Relaxed point defects in AgAu2Al3O6 (C2/m)

Each is one defect in a periodic cell, named by the atoms that it adds and removes. Nearby atoms may have rearranged, and its site needn't be the most stable one. Unless it was free, the lattice is the bulk crystal's, which may come from another functional.

O in place of one Ag atom (Ag6Al21Au14O43, charge -1), loosely relaxed in r2SCAN:
84
Lattice="-5.8628 -4.3408 -6.1295 7.5157 -7.2347 0.013 -1.6529 -8.6817 6.1164" pbc="T T T"
O 1.688 -11.585 -5.49
O -0.848 -10.124 -4.063
O -0.854 -7.236 -4.061
O 1.682 -11.578 -3.981
O -3.364 -8.679 -4.01
O 1.678 -8.681 -3.96
O -5.839 -7.237 -3.973
O -3.361 -5.785 -4.006
Al 0.802 -13.063 -3.062
Al -1.658 -11.574 -3.102
Al -4.202 -10.132 -3.052
Al 0.803 -10.091 -3.062
Al -1.673 -8.681 -3.095
Al -4.203 -7.234 -3.062
Al 0.826 -7.227 -3.066
Al -1.662 -5.787 -3.096
Al 3.322 -8.682 -3.049
Al -4.154 -4.34 -3.05
O -0.04 -14.483 -2.157
O -0.002 -11.577 -2.186
O -0.04 -8.669 -2.156
O -0.031 -5.784 -2.166
O -2.496 -13.019 -2.14
O 2.491 -13 -2.086
O -5.001 -11.577 -2.086
O 2.489 -10.153 -2.091
O -2.5 -10.129 -2.137
O -5.011 -8.679 -2.076
O 5.005 -8.684 -2.127
O -2.509 -7.231 -2.136
O 2.502 -7.237 -2.069
O -2.491 -4.338 -2.129
Ag -0.007 -17.519 -0.011
Au -2.495 -15.94 -0.041
Au 2.474 -15.937 0.026
Ag -0.008 -14.523 -0.001
Au -5.045 -14.448 0.001
Au -2.489 -13.032 -0.04
Au 2.473 -13.023 0.013
Au -5.05 -11.616 0.001
Ag -0.004 -11.581 -0.009
Au -2.493 -10.136 -0.042
Au 2.493 -10.122 0.009
Ag -0.006 -8.666 -0.001
Au 5.052 -8.642 -0.035
Au -2.493 -7.227 -0.041
Au 2.501 -7.23 0.018
Au 5.047 -5.817 -0.034
Ag 0.002 -5.737 -0.002
Au -2.475 -4.309 -0.035
Au 2.487 -4.313 0.019
Ag 0.005 -2.734 -0.01
O -2.518 -10.138 2.035
O -2.52 -7.217 2.035
O 2.502 -15.917 2.119
O -2.506 -13.025 2.05
O 2.495 -13.016 2.112
O -5.017 -11.583 2.107
O 5.009 -11.57 2.062
O 2.509 -10.126 2.109
O 0.049 -8.675 2.139
O 5.016 -8.682 2.066
O 2.512 -7.23 2.116
O 0.028 -14.466 2.154
O 0.023 -11.563 2.152
O 0.027 -5.792 2.155
Al 4.195 -13.024 3.034
Al -3.314 -11.566 3.017
Al 4.192 -10.131 3.032
Al 1.668 -14.468 3.076
Al -0.827 -13.009 3.053
Al 1.656 -11.566 3.074
Al -0.841 -10.097 3.081
Al -3.292 -8.68 3.051
Al 1.666 -8.681 3.072
Al -0.842 -7.26 3.081
Al -0.83 -4.355 3.052
O -1.688 -11.573 3.948
O -1.685 -8.678 3.931
O 3.353 -14.465 3.987
O 0.85 -13.019 4.046
O 5.826 -13.022 3.962
O 3.355 -11.576 3.987
O 0.859 -10.122 4.044

O in place of one Ag atom (Ag6Al21Au14O43, charge -3), loosely relaxed in r2SCAN:
84
Lattice="-5.8628 -4.3408 -6.1295 7.5157 -7.2347 0.013 -1.6529 -8.6817 6.1164" pbc="T T T"
O -0.862 -10.131 -4.057
O -3.374 -8.68 -4.003
O -0.849 -7.25 -4.029
O 1.677 -8.68 -3.941
O -5.842 -7.23 -3.93
O -3.341 -5.812 -3.879
O 1.634 -11.564 -3.799
Al -1.684 -11.576 -3.086
Al 3.287 -11.581 -3.066
Al -4.221 -10.136 -3.06
Al -1.674 -8.695 -3.087
Al 0.817 -7.242 -3.062
Al -1.683 -5.793 -3.056
Al 0.825 -12.998 -3.045
Al 0.826 -10.149 -3.042
Al 3.317 -8.686 -3.022
Al -4.208 -7.231 -3.023
O -2.528 -10.132 -2.154
O -0.037 -8.696 -2.158
O -0.036 -5.792 -2.156
O -0.053 -14.461 -2.149
O -2.528 -13.025 -2.15
O -5.015 -11.572 -2.145
O -0.109 -11.572 -2.105
O -5.021 -8.697 -2.074
O 5.006 -8.651 -2.105
O -2.491 -7.282 -2.097
O 2.49 -7.218 -2.064
O -2.491 -4.323 -2.091
O 2.502 -13.053 -1.998
O 2.509 -10.087 -2.018
Au -2.574 -10.17 -0.05
Ag -0.019 -17.539 -0.001
Au 2.451 -15.988 0.033
Au -2.482 -15.947 -0.034
Au -4.879 -14.531 0.009
Ag -0.014 -14.522 0.002
O -6.653 -13.352 -0.01
Au -2.511 -13.022 -0.034
Au -5.128 -11.665 0.002
Ag -0.036 -11.578 0.011
Au 2.501 -10.114 0.025
Ag -0.035 -8.681 -0.024
Au 5.067 -8.603 -0.012
Au -2.507 -7.229 -0.034
Au 2.484 -7.208 0.017
Au 5.055 -5.816 -0.02
Ag -0.009 -5.688 -0.004
Au -2.445 -4.279 -0.023
Au 2.454 -4.296 0.025
Ag 0.048 -2.487 0.01
Au 2.473 -13.035 0.05
O -2.556 -10.153 2.026
O -2.56 -7.176 2.015
O 2.481 -15.905 2.136
O -2.525 -13.039 2.068
O 2.479 -13.014 2.128
O 0.004 -11.59 2.129
O 5.012 -11.55 2.066
O 2.532 -10.126 2.084
O 0.039 -8.668 2.089
O 5.004 -8.666 2.08
O 2.504 -7.23 2.099
O 0.008 -5.772 2.139
O 0.013 -14.468 2.159
O -5.023 -11.57 2.168
Al 4.188 -13.006 3.038
Al -3.335 -11.568 3.036
Al 4.192 -10.115 3.035
Al -3.322 -8.673 3.015
Al 1.645 -8.684 3.048
Al 1.65 -14.46 3.087
Al -0.852 -13.007 3.055
Al 1.647 -11.559 3.052
Al 6.684 -11.563 3.066
Al -0.851 -10.089 3.084
Al -0.847 -7.249 3.056
O -1.728 -8.649 3.809
O -1.696 -11.571 3.932
O 0.875 -10.139 3.929
O 3.341 -14.448 3.997
O 0.832 -13.014 4.044
O 5.819 -13.011 3.951
O 3.358 -11.573 3.967

O in place of one Ag atom (Ag6Al21Au14O43, charge -2, atomic moments summing to 0.9 μB), loosely relaxed in r2SCAN:
84
Lattice="-5.8628 -4.3408 -6.1295 7.5157 -7.2347 0.013 -1.6529 -8.6817 6.1164" pbc="T T T"
O -0.856 -10.134 -4.05
O -0.85 -7.24 -4.057
O -3.364 -8.676 -4.001
O -3.356 -5.791 -3.976
O 1.687 -8.682 -3.944
O -5.832 -7.236 -3.947
O 1.68 -11.576 -3.834
Al 0.833 -13.004 -3.059
Al -1.665 -11.575 -3.08
Al -4.206 -10.134 -3.051
Al 0.835 -10.149 -3.059
Al -1.661 -8.691 -3.093
Al 0.828 -7.24 -3.064
Al -1.669 -5.788 -3.087
Al 3.301 -11.575 -3.028
Al 3.322 -8.68 -3.027
Al -4.202 -7.234 -3.039
O -0.031 -8.685 -2.159
O -0.032 -5.789 -2.162
O -0.032 -14.469 -2.148
O -2.515 -13.023 -2.128
O -5.012 -11.577 -2.093
O -0.069 -11.574 -2.116
O -2.514 -10.125 -2.136
O -5.01 -8.697 -2.069
O 5.015 -8.669 -2.134
O -2.493 -7.246 -2.13
O 2.502 -7.22 -2.061
O -2.497 -4.335 -2.123
O 2.527 -13.053 -2.013
O 2.525 -10.096 -2.022
Au -2.499 -10.149 -0.051
Ag 0 -17.588 -0.002
Au -2.471 -15.957 -0.034
Au 2.464 -15.945 0.032
Ag -0.003 -14.536 0.003
Au -5.039 -14.433 0.011
Au -2.483 -13.041 -0.034
Au 2.486 -13.035 0.05
Au -5.052 -11.641 0.012
Ag 0.002 -11.582 0.013
Au 2.5 -10.107 0.044
Ag -0.001 -8.666 -0.02
Au 5.063 -8.633 -0.02
Au -2.489 -7.214 -0.048
Au 2.483 -7.212 0.028
Au 5.042 -5.813 -0.023
Ag -0.002 -5.704 -0.004
Au -2.463 -4.295 -0.031
Au 2.467 -4.309 0.028
Ag 0.002 -2.642 -0.003
O 0.058 -0.134 -0.011
O -2.53 -10.152 2.012
O -2.533 -7.196 2.013
O 2.493 -15.91 2.121
O -2.51 -13.034 2.052
O 2.49 -13.007 2.131
O -5.021 -11.582 2.127
O 5.01 -11.557 2.069
O 2.514 -10.127 2.129
O 0.064 -8.676 2.11
O 5.007 -8.674 2.089
O 2.509 -7.231 2.123
O 0.027 -5.785 2.148
O 0.028 -14.465 2.159
O 0.026 -11.569 2.153
Al 4.198 -13.017 3.038
Al -3.324 -11.57 3.022
Al 4.203 -10.118 3.046
Al -3.306 -8.677 3.022
Al 1.664 -14.462 3.087
Al -0.836 -13.012 3.057
Al 1.656 -11.561 3.088
Al 6.689 -11.573 3.071
Al -0.841 -10.102 3.057
Al 1.659 -8.68 3.077
Al -0.837 -7.248 3.052
O -1.688 -8.671 3.829
O -1.69 -11.573 3.931
O 3.355 -14.462 3.984
O 5.829 -13.021 3.952
O 3.36 -11.574 3.996
O 0.852 -10.121 4.036
O 0.843 -13.012 4.053

O in place of one Al atom (Ag7Al20Au14O43, charge -1), loosely relaxed in r2SCAN:
84
Lattice="-5.8628 -4.3408 -6.1295 7.5157 -7.2347 0.013 -1.6529 -8.6817 6.1164" pbc="T T T"
O -1.244 -10.111 -4.202
O -0.886 -7.216 -4.088
O -3.441 -8.654 -3.988
O 1.794 -8.512 -4.017
O -5.849 -7.267 -3.963
O -3.41 -5.754 -3.976
O 1.669 -11.639 -3.863
Al -1.736 -11.546 -3.219
O 0.825 -10.722 -3.129
Al -1.642 -8.7 -3.097
Al 0.829 -7.302 -3.052
Al -1.644 -5.804 -3.086
Al 0.808 -13.174 -3.047
Al -4.219 -10.127 -3.045
Al 3.289 -8.704 -3.018
Al -4.205 -7.241 -3.028
Al 3.385 -11.548 -2.896
O -0.015 -11.632 -2.261
O -2.481 -13 -2.153
O -0.016 -5.765 -2.178
O -0.064 -14.501 -2.137
O -5.032 -11.586 -2.064
O -2.533 -10.151 -2.134
O -5.045 -8.695 -2.052
O 5.08 -8.658 -2.137
O -0.15 -8.51 -2.102
O -2.548 -7.218 -2.137
O -2.422 -4.373 -2.115
O 2.471 -13.042 -2.029
O 2.533 -7.222 -2.036
O 2.865 -10.12 -1.916
Au -2.468 -13.005 -0.054
Au -2.483 -10.135 -0.054
Au 5.054 -8.679 -0.051
Ag -0.045 -20.207 0
Ag -0.03 -17.358 0.034
Au -2.514 -15.894 -0.034
Au 2.479 -15.924 0.05
Ag -0.007 -14.47 0.034
Au -5.063 -14.44 0.045
Au -5.045 -11.582 0.029
Ag 0.036 -11.539 -0.021
Ag 0.008 -8.689 -0.035
Au -2.494 -7.239 -0.045
Au 2.463 -7.243 0.026
Ag -0.004 -5.805 -0.018
Au 4.969 -5.782 -0.049
Au -2.456 -4.357 -0.016
Ag 0 -2.885 -0.013
Au 2.477 -13.029 0.056
Au 2.539 -10.124 0.066
Au 2.451 -4.327 0.052
O -2.499 -13.016 2.033
O -2.488 -10.131 2.027
O 5.011 -8.71 2.048
O -2.497 -7.225 2.048
O 2.545 -15.897 2.133
O 2.505 -13.017 2.144
O -4.998 -11.597 2.115
O 5.005 -11.584 2.09
O 2.483 -10.136 2.149
O 0.025 -8.698 2.134
O 2.414 -7.273 2.115
O 0.043 -14.437 2.173
O 0.041 -11.573 2.17
O 0.007 -5.8 2.164
Al -3.303 -11.569 3.016
Al -0.827 -10.132 3.041
Al 4.169 -10.14 3.043
Al -3.305 -8.68 3.014
Al -0.834 -7.249 3.05
Al 1.666 -14.483 3.089
Al -0.819 -13.028 3.056
Al 4.193 -13.032 3.055
Al 1.655 -11.583 3.104
Al 1.638 -8.689 3.088
Al -0.841 -4.388 3.079
O -1.673 -11.569 3.942
O -1.671 -8.684 3.93
O 3.381 -14.463 3.996
O 5.819 -13.042 3.997
O 3.352 -11.572 4.009
O 0.862 -13.016 4.079
O 0.847 -10.121 4.076

O in place of one Al atom (Ag7Al20Au14O43, charge -3), loosely relaxed in r2SCAN:
84
Lattice="-5.8628 -4.3408 -6.1295 7.5157 -7.2347 0.013 -1.6529 -8.6817 6.1164" pbc="T T T"
O 1.262 -11.029 -4.429
O -3.201 -6.053 -4.069
O -0.965 -10.067 -4.038
O -3.374 -8.741 -3.961
O -0.8 -7.225 -4.036
O 1.699 -8.534 -3.938
O -5.828 -7.364 -3.948
O 2.091 -12.029 -3.752
Al -1.614 -11.57 -3.095
Al -1.68 -8.654 -3.076
Al -1.709 -5.75 -3.066
Al -4.18 -10.167 -3.014
Al 0.862 -10.025 -2.987
Al -6.663 -8.734 -3.047
Al 3.328 -8.714 -3.023
Al -4.182 -7.216 -3.034
Al 0.844 -7.18 -3.04
Al 0.918 -13.108 -2.927
O 0.029 -11.563 -2.196
O 0.004 -5.77 -2.152
O -0.056 -14.533 -2.133
O -2.47 -13.029 -2.117
O -5.002 -11.629 -2.064
O -2.489 -10.161 -2.09
O -0.062 -8.63 -2.141
O 5.042 -8.645 -2.085
O -2.481 -7.256 -2.088
O -2.295 -4.332 -2.057
O 2.379 -9.887 -1.976
O -5.013 -8.811 -2.039
O 2.529 -7.15 -2.028
O 2.394 -13.401 -1.856
Ag 0.015 -17.358 0.032
Au -2.47 -15.918 0.007
Au 2.505 -15.945 0.049
Ag 0.025 -14.476 0.024
Au -2.464 -13.018 -0.022
Au -4.995 -11.579 0.049
Ag 0.045 -11.577 -0.018
Au -2.466 -10.141 -0.018
Au 2.499 -10.114 0.023
Ag 0.024 -8.674 -0.007
Au 5.051 -8.665 0.009
Au -2.474 -7.242 -0.025
Au 2.517 -7.219 0.045
Ag 0.009 -5.774 -0.004
Au 5.009 -5.75 0.01
Au -2.461 -4.338 -0.043
Ag 0.016 -2.862 0.025
Au -5.007 -14.487 0.051
Au 2.501 -13.069 0.099
Au 2.489 -4.329 0.072
O -2.458 -10.113 2.047
O 2.522 -15.85 2.147
O -2.473 -13.007 2.053
O 5.01 -11.599 2.078
O -4.894 -11.354 2.056
O 2.535 -10.144 2.139
O 0.077 -8.697 2.135
O 5.039 -8.703 2.096
O 2.526 -7.263 2.145
O -2.496 -7.227 2.054
O 0.059 -14.406 2.175
O 2.527 -12.989 2.173
O 0.067 -11.567 2.158
O 0.047 -5.844 2.153
Al -3.37 -11.599 3.05
Al -0.806 -10.141 3.024
Al 4.222 -10.141 3.044
Al -3.319 -8.689 3.008
Al -0.8 -7.254 3.029
Al 1.684 -14.443 3.114
Al -0.825 -12.996 3.074
Al 4.214 -13.023 3.067
Al 1.686 -11.564 3.115
Al 1.697 -8.696 3.096
O -1.652 -8.693 3.871
O 3.393 -14.456 4.022
O 5.847 -13.06 3.976
O 3.376 -11.572 4.037
O -1.643 -11.537 3.956
O 0.869 -12.987 4.089
O 0.87 -10.114 4.065
Ag -1.628 -8.623 5.904

O in place of one Al atom (Ag7Al20Au14O43, charge -2, atomic moments summing to 1 μB), loosely relaxed in r2SCAN:
84
Lattice="-5.8628 -4.3408 -6.1295 7.5157 -7.2347 0.013 -1.6529 -8.6817 6.1164" pbc="T T T"
O 1.3 -10.764 -4.438
O -1.182 -10.108 -4.132
O -0.874 -7.198 -4.07
O -3.429 -8.666 -3.973
O -3.342 -5.8 -3.969
O 1.863 -11.969 -3.89
O -5.861 -7.289 -3.901
Al -1.61 -11.549 -3.084
Al -1.614 -8.701 -3.065
Al -1.66 -5.795 -3.075
Al 0.814 -15.954 -3.023
Al -4.195 -10.143 -3.032
Al 3.231 -8.706 -3.02
Al -4.208 -7.25 -3.014
Al 0.82 -7.244 -3.032
Al 0.766 -13.088 -2.922
Al 3.351 -11.565 -2.902
O -0.035 -5.728 -2.155
O -0.073 -14.563 -2.106
O -2.56 -13.062 -2.117
O -0.145 -11.806 -2.065
O -5.046 -11.597 -2.066
O -2.528 -10.138 -2.096
O 5.043 -8.657 -2.113
O -0.125 -8.465 -2.083
O -2.532 -7.228 -2.116
O -2.452 -4.351 -2.096
O 2.525 -13.084 -1.969
O 2.718 -10.135 -1.976
O -5.028 -8.727 -2.027
O 2.523 -7.197 -1.999
Ag -0.036 -17.287 0.027
Au -2.526 -15.891 -0.013
Au -2.504 -13.016 -0.032
Au -5.052 -11.585 0.033
Ag 0.016 -11.561 -0.012
Au -2.49 -10.142 -0.036
Au 2.52 -10.141 0.033
Ag 0.02 -8.703 -0.042
Au 5.029 -8.673 -0.014
Au -2.483 -7.245 -0.038
Ag -0.004 -5.791 -0.005
Au 4.918 -5.745 0.004
Au -2.471 -4.354 -0.002
Ag -0.014 -2.846 0.047
Au 2.487 -15.927 0.062
Au -5.077 -14.441 0.052
Ag -0.015 -14.449 0.058
Au 2.493 -13.039 0.092
Au 2.475 -7.236 0.068
Au 2.445 -4.31 0.075
O -2.513 -10.136 2.035
O 0.153 -17.023 2.072
O 2.541 -15.871 2.142
O -2.514 -12.997 2.055
O -5.018 -11.584 2.126
O 4.991 -11.596 2.096
O 2.479 -10.149 2.132
O 0.033 -8.697 2.119
O 4.992 -8.724 2.072
O -2.512 -7.225 2.052
O 0.038 -14.376 2.201
O 2.496 -13.013 2.169
O 0.033 -11.561 2.154
O 2.454 -7.267 2.151
O 0.016 -5.802 2.165
Al -3.332 -11.563 3.039
Al -0.829 -10.138 3.023
Al -3.336 -8.685 3.01
Al -0.827 -7.244 3.022
Al 1.653 -14.469 3.117
Al -0.836 -12.997 3.077
Al 4.187 -13.031 3.07
Al 1.652 -11.571 3.11
Al 4.172 -10.135 3.062
Al 1.652 -8.69 3.089
O -1.677 -8.704 3.876
O 3.371 -14.464 4.03
O 5.82 -13.063 3.991
O 3.34 -11.582 4.028
O -1.686 -11.548 3.963
O 0.848 -12.987 4.105
O 0.82 -10.122 4.074
Ag 5.751 -15.74 5.919

O in place of one Au atom (Ag7Al21Au13O43, charge -1), loosely relaxed in r2SCAN:
84
Lattice="-5.8628 -4.3408 -6.1295 7.5157 -7.2347 0.013 -1.6529 -8.6817 6.1164" pbc="T T T"
O -0.859 -10.132 -4.063
O -0.855 -7.231 -4.066
O 1.695 -11.571 -3.973
O -3.361 -8.674 -4.009
O 1.68 -8.685 -3.971
O -5.827 -7.233 -3.985
O -3.345 -5.783 -4.016
Al 0.826 -13.02 -3.077
Al -1.689 -11.613 -3.07
Al 3.327 -11.574 -3.051
Al -4.203 -10.126 -3.057
Al 0.819 -10.137 -3.069
Al -1.667 -8.694 -3.092
Al 3.315 -8.685 -3.051
Al -4.201 -7.233 -3.057
Al 0.825 -7.237 -3.072
Al -1.674 -5.817 -3.083
O -0.031 -14.463 -2.175
O -2.505 -13.021 -2.216
O -0.027 -11.579 -2.174
O -0.032 -8.682 -2.168
O -0.035 -5.786 -2.163
O 2.512 -13.018 -2.075
O -5.008 -11.57 -2.081
O -2.512 -10.131 -2.135
O 2.51 -10.131 -2.078
O -5.017 -8.675 -2.083
O 5.008 -8.674 -2.125
O -2.508 -7.241 -2.128
O 2.507 -7.243 -2.071
O -2.484 -4.34 -2.144
Ag -0.001 -17.343 -0.013
Au -2.49 -15.859 -0.047
Au 2.462 -15.912 0.016
Au -4.961 -14.437 0
Ag -0.129 -14.41 -0.012
Ag -7.49 -13.01 -0.027
Au 2.451 -13.032 0.017
Au -4.969 -11.584 -0.002
Ag -0.135 -11.642 -0.011
Au -2.514 -10.19 -0.047
Au 2.46 -10.152 0.005
Ag -0.018 -8.714 -0.002
Au 5.043 -8.683 -0.037
Au -2.499 -7.25 -0.033
Au 2.485 -7.243 0.011
Ag -0.006 -5.79 -0.004
Au 5.039 -5.77 -0.022
Au -2.488 -4.34 -0.036
Au 2.498 -4.322 0.027
Ag 0.019 -2.878 -0.008
O -2.354 -13.027 0.59
O -2.504 -10.132 2.046
O 5.047 -8.679 2.029
O 2.502 -15.918 2.115
O -2.481 -13.024 2.09
O 2.498 -13.031 2.118
O -4.997 -11.577 2.097
O 5 -11.568 2.066
O 2.482 -10.161 2.082
O -2.507 -7.232 2.05
O 2.482 -7.197 2.086
O 0.028 -14.472 2.16
O 0.025 -11.582 2.161
O 0.042 -8.678 2.156
O 0.021 -5.779 2.15
Al 4.194 -13.012 3.039
Al -3.322 -11.548 3.029
Al -0.812 -10.126 3.048
Al -3.314 -8.677 3.017
Al 1.667 -14.474 3.072
Al -0.794 -13.023 3.073
Al 1.667 -11.571 3.066
Al 6.678 -11.566 3.063
Al 4.173 -10.089 3.056
Al 1.708 -8.681 3.095
Al -0.818 -7.234 3.052
O -1.683 -8.683 3.945
O 3.36 -14.47 3.993
O 5.829 -13.022 3.962
O -1.687 -11.578 3.953
O 3.352 -11.572 3.993
O 0.861 -13.026 4.058
O 0.86 -10.129 4.051

O in place of one Au atom (Ag7Al21Au13O43, charge -3), loosely relaxed in r2SCAN:
84
Lattice="-5.8628 -4.3408 -6.1295 7.5157 -7.2347 0.013 -1.6529 -8.6817 6.1164" pbc="T T T"
O -0.876 -10.105 -4.087
O 1.702 -11.573 -3.999
O -3.366 -8.66 -4.005
O 1.669 -8.682 -3.968
O -5.815 -7.239 -4.006
O -0.865 -7.217 -4.026
O -3.356 -5.78 -3.992
Al 0.808 -13.021 -3.094
Al -1.694 -11.605 -3.083
Al -4.205 -10.117 -3.059
Al 0.807 -10.137 -3.091
Al -1.673 -8.677 -3.092
Al 3.31 -8.695 -3.051
Al -4.202 -7.224 -3.057
Al 3.306 -11.579 -3.035
Al 0.813 -7.234 -3.041
Al -1.662 -5.759 -3.048
O -2.552 -13.007 -2.337
O -0.024 -11.561 -2.257
O -0.024 -14.478 -2.248
O -2.519 -10.133 -2.154
O -0.039 -8.698 -2.168
O 2.482 -13.03 -2.092
O -5.017 -11.555 -2.082
O 2.482 -10.129 -2.091
O -5.02 -8.676 -2.095
O 4.995 -8.684 -2.128
O 2.518 -7.274 -2.056
O -2.522 -7.24 -2.118
O -0.025 -5.84 -2.088
O -2.599 -4.338 -2.05
Au 5.024 -8.676 -0.053
Ag -0.015 -17.323 -0.007
Au 2.485 -15.93 0.02
Au -2.459 -15.736 -0.016
Ag 0.031 -14.481 -0.009
Au -4.967 -14.417 0.028
O -1.576 -13.074 0.009
Ag -7.502 -13.003 -0.031
Au 2.451 -13.043 0.025
Au -4.989 -11.587 0.012
Ag -0.017 -11.615 -0.013
Au 4.971 -11.589 0.016
Au -2.477 -10.296 -0.031
Au 2.427 -10.161 -0.003
Ag -0.043 -8.734 0.001
Au -2.508 -7.281 -0.026
Au 2.462 -7.229 0.006
Ag -0.02 -5.79 0.023
Au 5.026 -5.738 -0.029
Au 2.505 -4.307 0.03
Ag 0.013 -2.882 0.007
O 5.04 -8.679 1.995
O 2.499 -15.923 2.129
O 2.489 -13.04 2.146
O -5.017 -11.581 2.113
O 4.981 -11.591 2.072
O 2.452 -10.184 2.066
O -2.508 -10.138 2.081
O -2.518 -7.24 2.063
O 2.446 -7.167 2.057
O 0.029 -14.497 2.231
O 0.02 -11.557 2.233
O 0.018 -8.671 2.169
O 0.002 -5.775 2.16
O -2.58 -13.022 2.273
Al -0.897 -13.024 2.986
Al -3.323 -8.695 3.017
Al 1.645 -14.471 3.1
Al 4.173 -13.013 3.051
Al -3.314 -11.602 3.059
Al 1.645 -11.575 3.097
Al 6.667 -11.561 3.054
Al -0.824 -10.131 3.083
Al 4.161 -10.086 3.062
Al 1.683 -8.676 3.059
Al -0.833 -7.23 3.063
O 3.357 -14.479 3.998
O 5.817 -13.024 3.965
O 3.343 -11.56 3.993
O -1.683 -11.52 4.026
O -1.693 -8.667 3.957
O 0.857 -13.026 4.079
O 0.867 -10.093 4.075

O in place of one Au atom (Ag7Al21Au13O43, charge -2, atomic moments summing to 0.9 μB), loosely relaxed in r2SCAN:
84
Lattice="-5.8628 -4.3408 -6.1295 7.5157 -7.2347 0.013 -1.6529 -8.6817 6.1164" pbc="T T T"
O -0.864 -10.121 -4.073
O 1.701 -11.574 -3.981
O -3.361 -8.666 -4.004
O 1.679 -8.687 -3.964
O -5.817 -7.237 -3.987
O -0.854 -7.226 -4.046
O -3.349 -5.779 -3.998
Al 0.819 -13.021 -3.084
Al -1.683 -11.603 -3.096
Al -4.199 -10.12 -3.052
Al 0.817 -10.14 -3.073
Al -1.666 -8.679 -3.088
Al -4.193 -7.225 -3.05
Al -1.643 -5.758 -3.073
Al 3.319 -11.577 -3.034
Al 3.321 -8.695 -3.047
Al 0.824 -7.24 -3.048
O -2.506 -13.017 -2.301
O -0.03 -14.469 -2.205
O -0.028 -11.575 -2.209
O -0.033 -8.698 -2.164
O 2.49 -13.026 -2.071
O -5.004 -11.563 -2.076
O -2.512 -10.13 -2.141
O 2.494 -10.132 -2.078
O -5.018 -8.674 -2.083
O 5.011 -8.688 -2.132
O 2.519 -7.262 -2.062
O -2.507 -7.232 -2.125
O -0.013 -5.84 -2.094
O -2.558 -4.339 -2.075
Au 5.031 -8.677 -0.054
Ag -0.009 -17.328 -0.004
Au 2.456 -15.908 0.022
Au -2.512 -15.833 -0.03
Au -4.937 -14.422 0.022
Ag -0.115 -14.42 -0.002
Ag -7.493 -13.005 -0.025
O -2.008 -13.04 -0.026
Au 2.434 -13.028 0.024
Au -4.957 -11.603 0.013
Ag -0.138 -11.633 -0.002
Au 4.994 -11.578 0.003
Au -2.518 -10.207 -0.035
Au 2.433 -10.158 0.003
Ag -0.03 -8.727 0.004
Au -2.506 -7.255 -0.031
Au 2.478 -7.238 0.009
Ag -0.013 -5.796 0.026
Au 5.029 -5.764 -0.026
Au 2.495 -4.318 0.031
Ag 0.018 -2.877 0.015
O 5.054 -8.681 1.999
O 2.499 -15.92 2.122
O 2.488 -13.036 2.126
O -5.004 -11.584 2.109
O 4.994 -11.581 2.07
O 2.467 -10.176 2.072
O -2.501 -10.133 2.063
O -2.512 -7.235 2.058
O 2.468 -7.182 2.071
O 0.025 -14.483 2.195
O -2.507 -13.024 2.227
O 0.022 -11.571 2.199
O 0.036 -8.673 2.168
O 0.015 -5.776 2.164
Al 4.183 -13.016 3.045
Al -3.293 -11.606 3.034
Al 4.174 -10.096 3.037
Al -3.317 -8.691 3.018
Al 1.652 -14.474 3.085
Al -0.866 -13.024 3.06
Al 1.653 -11.575 3.083
Al 6.676 -11.562 3.069
Al -0.814 -10.126 3.073
Al 1.702 -8.678 3.079
Al -0.824 -7.232 3.062
O 3.357 -14.475 3.994
O 5.823 -13.021 3.967
O 3.347 -11.571 3.993
O -1.667 -11.522 4.019
O -1.686 -8.668 3.953
O 0.851 -13.028 4.069
O 0.874 -10.108 4.067

Ag in place of one O atom (Ag8Al21Au14O41, charge +1), loosely relaxed in r2SCAN:
84
Lattice="-5.8628 -4.3408 -6.1295 7.5157 -7.2347 0.013 -1.6529 -8.6817 6.1164" pbc="T T T"
O -0.855 -10.109 -4.074
O 1.683 -11.578 -3.971
O 1.668 -8.679 -3.954
O -0.88 -7.26 -3.981
O -3.375 -5.826 -3.951
O -3.377 -8.661 -3.941
O -5.838 -7.239 -3.944
Al -1.664 -11.566 -3.189
Al 0.815 -13.015 -3.065
Al 3.303 -11.581 -3.059
Al 0.82 -10.144 -3.057
Al 0.805 -15.908 -3.043
Al -4.222 -10.122 -3.033
Al -1.679 -8.721 -3.046
Al 3.304 -8.685 -3.042
Al 0.838 -7.264 -3.025
Al -4.247 -7.247 -3.002
Al -1.785 -5.906 -2.895
O -2.52 -13.018 -2.45
O -0.061 -14.449 -2.194
O -0.058 -11.58 -2.193
O -2.47 -4.331 -2.174
O -5.027 -11.576 -2.101
O -2.516 -10.15 -2.142
O 2.501 -10.139 -2.081
O -0.03 -8.696 -2.137
O 4.999 -8.675 -2.116
O 2.516 -7.255 -2.053
O -0.05 -5.739 -2.137
O 2.493 -13.011 -2.035
O -5.041 -8.682 -2.037
O -2.549 -7.296 -2.032
Au -2.797 -12.751 -0.461
Au 5.027 -8.684 -0.056
Ag -0.045 -17.341 0.014
Au -2.495 -15.865 -0.024
Au -5.019 -14.45 0.03
Ag 0.05 -14.491 -0.033
Ag -0.098 -11.644 0.024
Au -5.129 -11.524 0.008
Au 2.455 -10.156 -0.023
Au -2.498 -10.069 -0.024
Ag -0.005 -8.706 -0.004
Au -2.495 -7.247 0.04
Au 2.474 -7.224 0.001
Ag 7.499 -7.242 0.014
Au 5.025 -5.772 -0.018
Au -2.485 -4.34 -0.047
Ag 0.003 -2.883 0.045
Au 2.489 -15.91 0.054
Au 2.474 -13.012 0.054
Ag -0.004 -5.787 0.05
Au 2.528 -4.321 0.135
Ag -1.935 -13.539 1.593
O 2.473 -10.172 2.033
O 5.062 -8.677 1.984
O 2.518 -15.921 2.14
O -5.026 -11.564 2.114
O 5.009 -11.592 2.059
O -2.501 -10.128 2.083
O -0.004 -8.681 2.131
O -2.504 -7.228 2.097
O 2.452 -7.163 2.05
O 2.508 -13.036 2.151
O 0.003 -5.768 2.187
O 0.068 -14.474 2.255
O 0.054 -11.613 2.263
Al 4.209 -10.129 2.947
Al -3.302 -8.676 3.049
Al 1.643 -8.673 2.961
Al 1.72 -14.49 3.105
Al 4.201 -13.01 3.066
Al -3.358 -11.517 3.055
Al 1.719 -11.546 3.079
Al -0.815 -10.12 3.059
Al -0.833 -7.223 3.08
Al -0.625 -12.952 3.454
O 3.382 -14.477 4.02
O 5.819 -13.009 3.996
O -1.722 -11.59 3.978
O 3.376 -11.536 3.983
O 0.869 -10.104 4.042
O -1.671 -8.689 3.972
O 0.997 -13.021 4.183
